Relaxed surfaces of GeHgMgS4 (I-4)

Miller indices refer to the conventional cell with roughly a = 5.5 Å, c = 10.8 Å. A slab's termination, or an adsorbate's site, needn't be the most stable one. Unless it was free, the lattice is the bulk crystal's, which may come from another functional.

A (001) slab (6 Ge, 6 Hg, 6 Mg and 24 S atoms), relaxed in r2SCAN+rVV10 with the first 16 atoms held:
42
Lattice="7.714 0 0 0 7.714 0 0 0 30.4707" pbc="T T F"
Mg 5.785 1.928 12.544
Mg 1.928 5.785 12.544
S 0.144 1.717 13.83
S 3.713 2.14 13.83
S 4.001 5.574 13.83
S 7.57 5.997 13.83
Ge 0 0 15.235
Hg 3.857 0 15.235
Hg 0 3.857 15.235
Ge 3.857 3.857 15.235
S 5.997 0.144 16.641
S 5.574 3.713 16.641
S 2.14 4.001 16.641
S 1.717 7.57 16.641
Mg 1.928 1.928 17.927
Mg 5.785 5.785 17.927
S 3.812 1.589 8.245
S 0.045 2.268 8.245
S 0.117 5.557 8.475
S 3.74 6.014 8.475
Hg 0.342 0.194 9.417
Hg 3.515 3.663 9.417
Mg 5.785 5.785 9.657
Ge 3.694 0.113 9.831
Ge 0.163 3.744 9.831
S 6.031 3.893 11.129
S 5.54 7.678 11.129
S 2.061 0.19 11.32
S 1.796 3.667 11.32
S 0.19 5.652 19.151
S 3.667 5.919 19.151
S 3.892 1.683 19.343
S 7.678 2.174 19.343
Ge 0.113 4.019 20.64
Ge 3.744 7.552 20.64
Mg 5.785 1.928 20.813
Hg 3.662 4.198 21.052
Hg 0.195 7.372 21.052
S 6.014 3.974 21.995
S 5.557 7.597 21.995
S 1.59 3.901 22.226
S 2.267 7.67 22.226

A (100) slab (4 Ge, 4 Hg, 4 Mg and 16 S atoms), relaxed in r2SCAN+rVV10 with the first 10 atoms held:
28
Lattice="5.4546 0 0 0 10.7671 0 0 0 25.1345" pbc="T T F"
Hg 2.727 0 11.204
Ge 2.727 5.384 11.204
Mg 0 8.075 11.204
S 1.411 3.978 12.316
S 3.839 6.789 12.52
S 4.342 1.406 12.615
S 1.316 9.361 12.819
Ge 0 0 13.931
Mg 2.727 2.692 13.931
Hg 0 5.384 13.931
S 4.492 1.375 7.147
S 1.156 9.178 7.251
Mg 2.714 0.071 7.813
Ge 0.05 10.663 8.372
Hg 5.445 5.164 9.424
S 1.347 1.285 9.566
S 4.106 9.318 9.604
S 3.586 3.854 9.811
S 1.65 6.807 9.799
S 1.077 1.424 15.336
S 4.596 9.237 15.324
S 4.075 3.934 15.531
S 1.381 6.668 15.568
Hg 2.737 10.547 15.71
Ge 2.677 5.28 16.762
Mg 0.014 5.454 17.321
S 1.571 3.795 17.884
S 3.69 6.759 17.988

A (110) slab (8 Ge, 8 Hg, 8 Mg and 32 S atoms), relaxed in r2SCAN+rVV10 with the first 22 atoms held:
56
Lattice="6.6226 0 0 -2.3626 12.5415 0 0 0 29.748" pbc="T T F"
S -0.103 2.558 12.801
S 2.027 8.829 12.801
Hg 0 0 12.945
Ge 4.376 3.135 12.945
Hg 2.13 6.271 12.945
Ge -0.116 9.406 12.945
S 4.519 5.35 13.09
S 0.026 11.621 13.09
S 3.318 2.199 14.663
S -1.175 8.47 14.663
Mg 1.065 3.135 14.874
Mg 3.195 9.406 14.874
S 0.903 5.569 15.085
S 3.033 11.84 15.085
S 4.273 5.694 16.658
S -0.22 11.964 16.658
Ge 0 0 16.802
Hg 4.376 3.135 16.802
Ge 2.13 6.271 16.802
Hg -0.116 9.406 16.802
S 0.143 2.215 16.947
S 2.273 8.485 16.947
S 1.582 4.846 7.217
S 3.841 10.327 7.779
Hg 0.317 3.042 7.967
S 5.413 1.304 8.2
Hg -0.691 9.298 8.225
S 1.403 8.278 8.44
S -0.196 12.352 8.926
Ge 1.846 6.119 8.984
Ge 4.274 12.187 8.968
S 3.973 6.708 9.117
Mg 3.19 9.099 10.061
S 0.967 5.233 10.8
S 3.139 11.537 10.854
Mg 3.287 0.195 11.032
Mg 5.36 6.179 11.013
S 3.321 2.576 11.153
S -1.17 8.641 11.185
S 1.007 5.408 18.48
S 3.205 11.66 18.543
Mg 3.36 0.139 18.658
Mg -1.2 6.397 18.706
S -1.525 8.842 18.947
S 3.15 2.546 18.971
Hg 0.246 0.258 20.435
S 1.373 8.128 20.512
Mg 0.796 4.043 20.678
Ge -0.31 9.521 20.703
S 0.132 11.734 20.733
S 5.205 5.264 20.825
Ge 4.138 3.299 20.867
S 5.952 2.152 21.6
Hg 3.222 8.807 21.701
S 2.511 3.415 22.256
S -1.354 9.31 22.653

A (110) slab (12 Ge, 12 Hg, 12 Mg and 48 S atoms), relaxed in r2SCAN+rVV10 with the first 26 atoms held:
84
Lattice="6.6226 0 0 -2.3626 12.5415 0 0 0 37.4619" pbc="T T F"
S 0.903 5.569 15.085
S 3.033 11.84 15.085
S 4.273 5.694 16.658
S -0.22 11.964 16.658
Ge 0 0 16.802
Hg 4.376 3.135 16.802
Ge 2.13 6.271 16.802
Hg -0.116 9.406 16.802
S 0.143 2.215 16.947
S 2.273 8.485 16.947
S 1.071 5.335 18.52
S 3.201 11.605 18.52
Mg 3.311 0 18.731
Mg -1.181 6.271 18.731
S 3.149 2.434 18.942
S -1.343 8.705 18.942
S -0.103 2.558 20.515
S 2.027 8.829 20.515
Hg 0 0 20.659
Ge 4.376 3.135 20.659
Hg 2.13 6.271 20.659
Ge -0.116 9.406 20.659
S 4.519 5.35 20.804
S 0.026 11.621 20.804
S 3.318 2.199 22.377
S -1.175 8.47 22.377
S 1.498 4.896 7.233
S 3.734 10.364 7.849
Hg 0.244 3.083 7.987
S 5.364 1.323 8.215
Hg -0.813 9.292 8.23
S 1.304 8.327 8.456
S -0.23 12.402 8.88
Ge 1.731 6.178 8.997
Ge 4.243 12.222 9.008
S 3.845 6.756 9.248
Mg 3.052 9.175 10.174
S 0.785 5.233 10.77
Mg 3.326 0.303 10.929
S 3.159 11.641 10.931
S 3.272 2.69 11.132
Mg 5.24 6.288 11.154
S -1.237 8.749 11.181
S 1.996 8.765 12.695
S -0.113 2.621 12.806
Hg 2.017 6.086 12.837
Ge 4.322 3.172 12.937
Ge -0.131 9.544 12.894
S 0.094 11.739 13.026
Hg 0.089 0.121 13.061
S 4.435 5.399 13.239
S -1.124 8.552 14.621
S 3.328 2.195 14.685
Mg 3.201 9.391 14.827
Mg 1.082 3.131 14.881
Mg 1.046 3.097 22.605
Mg 3.191 9.405 22.602
S 0.895 5.548 22.781
S 3.045 11.83 22.775
S 4.282 5.656 24.34
S -0.197 11.997 24.372
Ge 2.149 6.247 24.467
Hg -0.097 9.456 24.49
Ge 4.264 12.481 24.523
Hg 4.325 3.081 24.583
S 0.085 2.173 24.671
S 2.277 8.46 24.694
S 1.088 5.345 26.206
S 3.144 11.612 26.198
Mg -1.118 6.372 26.336
Mg 3.315 0.095 26.45
S -1.313 8.782 26.649
S 2.927 2.529 26.696
Hg 2.354 6.478 28.094
S 5.824 1.816 28.266
Ge 4.161 3.238 28.432
S 4.627 5.441 28.417
Mg 2.927 10.25 28.395
S 0.721 11.482 28.55
Ge -0.344 9.515 28.565
S 1.461 8.359 29.301
Hg 1.059 2.526 29.424
S 4.65 9.608 29.952
S 3.097 3.07 30.375
